Relaxed point defects in MgSiAl6P8 (Pm)

Each is one defect in a periodic cell, named by the atoms that it adds and removes. Nearby atoms may have rearranged, and its site needn't be the most stable one. Unless it was free, the lattice is the bulk crystal's, which may come from another functional.

Si in place of one Al atom (Al59Mg10P80Si11, charge +1), relaxed in r2SCAN:
160
Lattice="0 15.6265 0 12.6759 7.8133 6.6873 6.3504 7.8133 -13.3432" pbc="T T T"
P 8.754 9.702 -11.177
P 8.753 21.546 -11.176
Al 6.34 9.787 -11.129
Al 6.354 13.638 -11.11
P 8.728 13.641 -11.138
Al 6.352 17.614 -11.109
P 8.727 17.611 -11.138
Al 6.34 21.465 -11.129
Al 9.521 9.754 -8.889
P 5.56 9.914 -8.902
P 5.546 13.527 -8.892
P 11.89 13.523 -8.887
Al 9.511 13.659 -8.901
Al 9.51 17.592 -8.9
P 5.545 17.727 -8.891
P 11.889 17.731 -8.886
P 5.561 21.341 -8.903
P 11.894 21.344 -8.883
Al 9.522 21.497 -8.889
P 11.892 25.537 -8.882
Si 6.303 11.722 -7.837
P 8.607 11.706 -7.826
Si 12.648 11.724 -7.82
P 8.855 15.625 -7.807
P 15.196 15.625 -7.794
Si 6.303 19.531 -7.837
P 8.607 19.545 -7.826
Si 12.648 19.529 -7.82
P 14.95 19.536 -7.802
P 8.845 23.438 -7.788
P 15.201 23.439 -7.788
P 14.95 27.345 -7.802
Mg 6.328 7.814 -7.71
Mg 6.342 15.627 -7.717
Mg 12.681 15.626 -7.71
Mg 12.696 23.44 -7.696
P 5.554 11.72 -5.684
P 11.894 11.718 -5.673
P 5.554 19.535 -5.684
P 11.895 19.536 -5.673
P 18.241 19.531 -5.662
P 18.241 27.349 -5.662
Al 3.136 3.9 -5.569
Al 3.203 7.813 -5.556
Al 3.136 11.726 -5.569
Al 9.479 11.712 -5.588
Al 3.206 15.626 -5.552
Al 9.545 15.627 -5.558
Al 9.479 19.54 -5.588
Al 15.814 19.534 -5.57
Al 15.815 27.346 -5.571
Al 15.857 15.627 -5.542
Al 9.546 23.439 -5.538
Al 15.889 23.44 -5.539
P 5.534 7.814 -5.337
P 5.536 15.627 -5.342
P 11.876 15.627 -5.338
P 18.196 15.627 -5.339
P 11.877 23.44 -5.333
P 18.223 23.44 -5.334
P 2.38 5.85 -4.47
P 2.381 9.777 -4.47
P 8.723 9.777 -4.469
Al 6.355 13.637 -4.452
P 8.724 13.66 -4.479
P 15.061 13.659 -4.456
Al 6.354 17.617 -4.451
P 8.724 17.594 -4.479
P 15.061 17.594 -4.456
P 8.722 21.475 -4.469
P 15.069 21.477 -4.457
P 15.068 25.403 -4.458
Al 6.352 5.824 -4.443
Al 6.352 9.804 -4.442
Al 12.688 13.637 -4.433
P 2.382 13.678 -4.442
P 2.381 17.574 -4.442
Al 12.687 17.616 -4.432
Al 12.696 21.45 -4.432
Al 12.695 25.43 -4.432
P 5.547 5.713 -2.22
Al 3.167 5.858 -2.237
Al 3.166 9.768 -2.237
Al 9.507 9.777 -2.23
P 5.545 9.916 -2.219
P 11.887 9.917 -2.212
P 5.549 13.524 -2.221
P 11.885 13.526 -2.211
Al 3.177 13.642 -2.209
Al 9.504 13.657 -2.238
Al 15.846 13.659 -2.218
Al 3.175 17.611 -2.209
Al 9.503 17.595 -2.237
Al 15.845 17.594 -2.217
P 5.547 17.731 -2.221
P 11.884 17.729 -2.21
P 11.889 21.338 -2.212
Al 9.508 21.476 -2.231
Al 15.84 21.478 -2.215
Al 15.838 25.403 -2.215
Si 6.306 11.717 -1.161
Si 6.306 19.537 -1.161
P 2.254 3.915 -1.139
P 2.503 7.812 -1.128
P 8.854 7.813 -1.13
P 2.255 11.712 -1.14
P 8.603 11.72 -1.134
Si 12.637 11.72 -1.147
P 14.942 11.716 -1.111
Mg 6.347 15.627 -1.072
P 8.848 15.626 -1.133
P 15.203 15.626 -1.117
P 8.603 19.534 -1.135
Si 12.637 19.533 -1.147
P 14.942 19.538 -1.111
P 15.192 23.44 -1.108
Mg 6.344 7.813 -1.043
P 2.527 15.626 -1.03
Mg 12.688 15.627 -1.04
Mg 12.68 23.44 -1.038
P 5.548 3.917 0.991
P 5.549 11.71 0.991
P 11.883 11.723 1.006
P 11.883 19.532 1.006
Al 3.143 3.904 1.067
Al 3.195 7.813 1.116
Al 9.539 7.813 1.117
Al 3.144 11.721 1.065
Al 9.463 11.725 1.095
Si 3.203 15.624 1.128
Al 9.544 15.627 1.11
Al 9.463 19.528 1.094
P 5.526 7.814 1.331
P 5.451 15.627 1.314
P 11.871 15.627 1.334
P 11.87 23.44 1.335
Al 6.351 5.833 2.24
Al 6.35 9.793 2.242
P 8.721 9.778 2.207
Al 12.68 9.801 2.238
Al 6.32 13.615 2.237
Al 12.685 13.638 2.239
P 8.691 13.679 2.197
Al 6.318 17.638 2.237
P 8.69 17.573 2.196
Al 12.685 17.616 2.24
P 8.721 21.475 2.206
Al 12.682 21.452 2.238
Al 9.496 9.776 4.447
Al 9.486 13.667 4.44
Al 9.484 17.586 4.441
Al 9.497 21.476 4.446
P 11.884 9.913 4.462
P 11.87 13.521 4.457
P 11.868 17.733 4.458
P 11.885 21.342 4.462
Si 12.624 11.72 5.525
Si 12.625 19.533 5.524
Mg 12.664 15.627 5.63
Mg 12.647 23.44 5.644

Mg in place of one Al atom (Al59Mg11P80Si10, charge -1), relaxed in r2SCAN:
160
Lattice="0 15.6265 0 12.6759 7.8133 6.6873 6.3504 7.8133 -13.3432" pbc="T T T"
P 8.694 9.678 -11.082
Al 6.367 9.782 -11.108
Al 6.367 13.657 -11.109
P 8.695 13.76 -11.083
Al 6.362 17.613 -11.121
P 8.733 17.605 -11.139
Al 6.363 21.453 -11.121
P 8.734 21.459 -11.14
Al 9.496 9.752 -8.901
P 5.54 9.918 -8.888
P 5.541 13.523 -8.889
P 11.889 13.525 -8.898
Al 9.497 13.687 -8.902
Al 9.509 17.592 -8.899
P 5.557 17.729 -8.895
P 11.895 17.731 -8.889
P 5.558 21.339 -8.895
P 11.895 21.336 -8.89
Al 9.51 21.474 -8.899
P 11.888 25.543 -8.897
Si 6.306 11.72 -7.83
P 8.608 11.72 -7.811
Si 12.639 11.72 -7.836
P 8.872 15.642 -7.764
P 15.186 15.625 -7.794
Si 6.307 19.533 -7.827
P 8.61 19.533 -7.798
Si 12.646 19.533 -7.821
P 14.948 19.533 -7.804
P 8.873 23.423 -7.764
P 15.186 23.439 -7.794
P 14.949 27.347 -7.804
Mg 6.359 7.819 -7.722
Mg 6.359 15.621 -7.722
Mg 12.674 15.618 -7.717
Mg 12.674 23.448 -7.718
P 5.558 11.721 -5.674
P 11.893 11.72 -5.678
P 5.561 19.534 -5.673
P 11.893 19.534 -5.669
P 18.256 19.533 -5.672
P 18.238 27.347 -5.668
Al 3.14 3.907 -5.584
Al 3.21 7.816 -5.571
Al 3.142 11.72 -5.583
Al 9.473 11.72 -5.589
Al 3.21 15.624 -5.572
Al 9.476 19.533 -5.571
Al 15.848 19.532 -5.584
Al 15.82 27.346 -5.58
Al 9.552 15.636 -5.531
Al 15.878 15.622 -5.55
Al 9.551 23.43 -5.53
Al 15.878 23.443 -5.55
P 5.542 7.813 -5.348
P 5.543 15.628 -5.348
P 11.885 15.629 -5.331
P 18.201 15.618 -5.337
P 11.885 23.438 -5.331
P 18.201 23.448 -5.337
P 2.393 5.862 -4.49
P 2.39 9.775 -4.476
P 8.73 9.778 -4.461
P 2.391 13.665 -4.476
P 8.731 13.662 -4.461
P 15.062 13.658 -4.462
P 2.394 17.577 -4.491
P 8.729 17.593 -4.452
P 15.073 17.595 -4.47
P 8.728 21.473 -4.452
P 15.073 21.47 -4.47
P 15.061 25.407 -4.463
Al 6.353 5.826 -4.426
Al 6.356 9.8 -4.44
Al 6.357 13.64 -4.44
Al 12.691 13.632 -4.436
Al 6.352 17.614 -4.425
Al 12.705 17.619 -4.436
Al 12.705 21.447 -4.436
Al 12.691 25.434 -4.435
P 5.548 5.702 -2.212
Al 3.154 5.833 -2.24
Al 3.165 9.77 -2.231
Al 9.504 9.777 -2.222
P 5.55 9.915 -2.218
P 11.887 9.917 -2.211
P 5.551 13.526 -2.218
P 11.888 13.524 -2.212
Al 3.166 13.67 -2.231
Al 9.505 13.663 -2.222
Al 15.852 13.663 -2.227
Al 3.153 17.606 -2.241
Al 9.52 17.594 -2.223
Al 15.844 17.596 -2.228
P 5.547 17.739 -2.211
P 11.9 17.729 -2.214
P 11.9 21.339 -2.215
Al 9.521 21.472 -2.223
Al 15.845 21.47 -2.229
Al 15.85 25.403 -2.227
P 2.218 3.906 -1.235
Si 6.302 11.72 -1.154
P 2.527 7.81 -1.127
P 8.858 7.81 -1.123
P 2.273 11.72 -1.136
P 8.607 11.72 -1.124
Si 12.645 11.72 -1.148
P 14.95 11.72 -1.129
P 2.527 15.629 -1.127
P 8.858 15.629 -1.122
P 15.199 15.629 -1.13
Si 6.338 19.533 -1.14
P 8.64 19.533 -1.135
Si 12.646 19.533 -1.145
P 14.945 19.533 -1.123
P 15.199 23.436 -1.131
Mg 6.335 7.804 -1.039
Mg 6.336 15.636 -1.039
Mg 12.69 15.626 -1.041
Mg 12.69 23.441 -1.041
P 5.552 11.72 0.997
P 11.898 11.72 1.004
P 5.66 19.534 0.994
P 11.895 19.534 1.006
Mg 3.137 3.905 1.101
Al 3.19 7.817 1.141
Al 9.551 7.815 1.125
Al 3.135 11.719 1.095
Al 9.479 11.72 1.102
Al 3.189 15.621 1.14
Al 9.551 15.625 1.125
Al 9.471 19.533 1.104
P 5.533 7.81 1.333
P 5.533 15.63 1.333
P 11.883 15.627 1.329
P 11.883 23.44 1.329
Al 6.371 5.815 2.223
Al 6.347 9.795 2.228
P 8.72 9.776 2.205
Al 12.698 9.798 2.242
Al 6.347 13.645 2.227
Al 12.698 13.642 2.242
P 8.72 13.664 2.205
Al 6.37 17.625 2.224
P 8.745 17.577 2.218
Al 12.692 17.615 2.242
P 8.745 21.489 2.218
Al 12.693 21.452 2.242
Al 9.494 9.773 4.444
Al 9.495 13.666 4.444
P 11.866 9.91 4.453
P 11.867 13.531 4.453
Al 9.508 17.587 4.453
P 11.891 17.726 4.468
P 11.893 21.343 4.468
Al 9.51 21.479 4.452
Si 12.639 11.72 5.498
Si 12.645 19.534 5.527
Mg 12.691 15.617 5.642
Mg 12.692 23.451 5.642

Al in place of one Si atom (Al61Mg10P80Si9, charge -1), relaxed in r2SCAN:
160
Lattice="0 15.6265 0 12.6759 7.8133 6.6873 6.3504 7.8133 -13.3432" pbc="T T T"
Al 6.342 9.773 -11.108
P 8.729 9.776 -11.132
Al 6.343 13.666 -11.109
P 8.73 13.664 -11.132
Al 6.358 17.608 -11.118
P 8.735 17.586 -11.138
Al 6.359 21.457 -11.119
P 8.735 21.48 -11.138
Al 9.541 9.798 -8.894
P 5.523 9.857 -8.935
P 11.926 13.529 -8.888
P 5.524 13.584 -8.936
Al 9.542 13.641 -8.894
Al 9.511 17.583 -8.895
P 5.558 17.723 -8.89
P 11.896 17.728 -8.88
P 5.559 21.344 -8.89
P 11.898 21.339 -8.881
Al 9.512 21.483 -8.896
P 11.925 25.538 -8.888
Al 6.319 11.72 -7.82
P 8.703 11.72 -7.796
Si 12.662 11.719 -7.817
P 8.872 15.616 -7.801
P 15.203 15.628 -7.798
Si 6.307 19.533 -7.84
P 8.612 19.533 -7.807
Si 12.651 19.533 -7.82
P 14.955 19.533 -7.798
P 8.872 23.449 -7.801
P 15.204 23.436 -7.797
P 14.966 27.346 -7.795
Mg 6.347 7.834 -7.729
Mg 6.347 15.606 -7.729
Mg 12.692 15.627 -7.705
Mg 12.693 23.439 -7.705
P 11.922 11.72 -5.656
P 5.562 19.534 -5.683
P 11.894 19.533 -5.67
P 18.246 19.533 -5.661
P 18.246 27.347 -5.666
Al 3.144 3.906 -5.585
Al 3.213 7.816 -5.559
Al 3.154 11.72 -5.569
P 5.529 11.72 -5.59
Al 9.504 11.719 -5.588
Al 3.212 15.623 -5.559
Al 9.538 15.616 -5.55
Al 15.901 15.627 -5.552
Al 9.477 19.533 -5.58
Al 15.829 19.532 -5.567
Al 9.538 23.449 -5.55
Al 15.901 23.439 -5.551
Al 15.828 27.346 -5.565
P 18.235 15.608 -5.389
P 18.235 23.458 -5.39
P 5.545 7.822 -5.339
P 5.545 15.618 -5.339
P 11.874 15.622 -5.334
P 11.874 23.444 -5.335
P 2.393 5.849 -4.471
P 2.383 9.772 -4.466
P 8.721 9.783 -4.464
P 2.382 13.668 -4.466
P 8.721 13.656 -4.464
P 15.081 13.668 -4.455
P 2.392 17.591 -4.471
P 8.728 17.588 -4.466
P 15.061 17.584 -4.471
P 8.728 21.477 -4.466
P 15.061 21.481 -4.471
P 15.08 25.398 -4.454
Al 6.354 5.83 -4.444
Al 6.336 9.823 -4.413
Al 6.337 13.616 -4.414
Al 12.709 13.639 -4.432
Al 6.353 17.609 -4.444
Al 12.696 17.611 -4.439
Al 12.697 21.455 -4.439
Al 12.708 25.426 -4.431
P 5.555 5.713 -2.217
Al 3.171 5.845 -2.232
Al 3.172 9.775 -2.231
Al 9.505 9.781 -2.235
P 5.553 9.905 -2.178
P 11.889 9.917 -2.213
P 5.555 13.536 -2.178
P 11.89 13.524 -2.214
Al 3.174 13.665 -2.231
Al 9.506 13.658 -2.236
Al 15.852 13.67 -2.21
Al 3.17 17.595 -2.232
Al 9.511 17.592 -2.229
Al 15.863 17.572 -2.232
P 5.554 17.727 -2.216
P 11.891 17.732 -2.216
P 11.892 21.335 -2.216
Al 9.512 21.474 -2.229
Al 15.864 21.492 -2.233
Al 15.851 25.395 -2.21
Si 12.645 11.72 -1.151
Si 6.303 19.533 -1.154
Si 12.668 19.533 -1.156
P 2.266 3.907 -1.132
P 2.526 7.808 -1.129
P 8.864 7.813 -1.124
P 2.27 11.72 -1.134
Si 6.302 11.72 -1.135
P 8.607 11.72 -1.125
P 14.948 11.719 -1.124
P 2.526 15.631 -1.129
P 8.865 15.625 -1.125
P 15.174 15.621 -1.11
P 8.607 19.533 -1.132
P 14.962 19.532 -1.127
P 15.174 23.442 -1.109
Mg 6.351 7.807 -1.026
Mg 6.352 15.633 -1.026
Mg 12.673 15.627 -1.036
Mg 12.674 23.439 -1.036
P 5.554 3.907 0.998
P 5.552 11.72 1.016
P 11.898 11.72 1.002
P 11.9 19.534 0.991
Al 3.126 3.906 1.102
Al 3.201 7.802 1.125
Al 9.546 7.813 1.123
Al 3.133 11.72 1.097
Al 9.479 11.719 1.098
Al 3.202 15.638 1.125
Al 9.547 15.625 1.123
Al 9.487 19.532 1.089
P 5.537 7.808 1.342
P 5.537 15.631 1.342
P 11.875 15.628 1.342
P 11.875 23.438 1.342
Al 6.361 5.82 2.237
Al 6.351 9.798 2.242
P 8.724 9.776 2.209
Al 12.696 9.802 2.237
Al 6.352 13.64 2.241
Al 12.697 13.637 2.237
P 8.725 13.663 2.209
Al 6.36 17.619 2.237
P 8.732 17.592 2.202
Al 12.695 17.62 2.237
Al 12.695 21.446 2.236
P 8.732 21.473 2.202
Al 9.507 9.778 4.448
Al 9.508 13.66 4.447
Al 9.502 17.589 4.446
Al 9.503 21.476 4.445
P 11.888 9.921 4.455
P 11.889 13.518 4.454
P 11.882 17.735 4.452
P 11.883 21.332 4.452
Si 12.637 11.719 5.535
Si 12.642 19.533 5.523
Mg 12.69 15.631 5.602
Mg 12.69 23.435 5.603
